Relaxed surfaces of SmInS3 (Pnma)

Miller indices refer to the conventional cell with roughly a = 8.3 Å, b = 3.9 Å, c = 13.3 Å. A slab's termination, or an adsorbate's site, needn't be the most stable one. Unless it was free, the lattice is the bulk crystal's, which may come from another functional.

A (100) slab (8 In, 24 S and 8 Sm atoms), relaxed in r2SCAN+rVV10:
40
Lattice="3.9455 0 0 0 13.4466 0 0 0 31.5778" pbc="T T F"
S 0.986 11.586 7.611
S 2.959 7.313 8.691
In 2.959 12.59 8.962
Sm 0.986 9.231 9.124
S 0.986 3.46 9.385
In 0.986 5.813 10.071
S 0.986 0.352 10.297
S 2.959 10.692 10.632
Sm 2.959 2.424 11.099
S 2.959 5.296 11.676
S 0.986 8.349 11.712
Sm 0.986 11.151 12.707
S 2.959 13.337 12.926
In 2.959 7.412 13.061
S 0.986 3.07 13.334
S 2.959 9.594 14.368
In 0.986 0.841 14.465
S 0.986 6.492 14.602
Sm 2.959 4.438 15.125
S 0.986 11.886 15.566
S 2.959 1.561 16.012
Sm 0.986 9.008 16.452
S 2.959 6.955 16.975
In 2.959 12.606 17.113
S 0.986 3.853 17.21
S 2.959 10.377 18.244
In 0.986 6.034 18.516
S 0.986 0.11 18.651
Sm 2.959 2.296 18.871
S 2.959 5.097 19.865
S 0.986 8.151 19.902
Sm 0.986 11.022 20.479
S 0.986 2.755 20.945
S 2.959 13.094 21.281
In 2.959 7.633 21.507
S 2.959 9.987 22.193
Sm 2.959 4.215 22.454
In 0.986 0.856 22.616
S 0.986 6.134 22.887
S 2.959 1.861 23.967
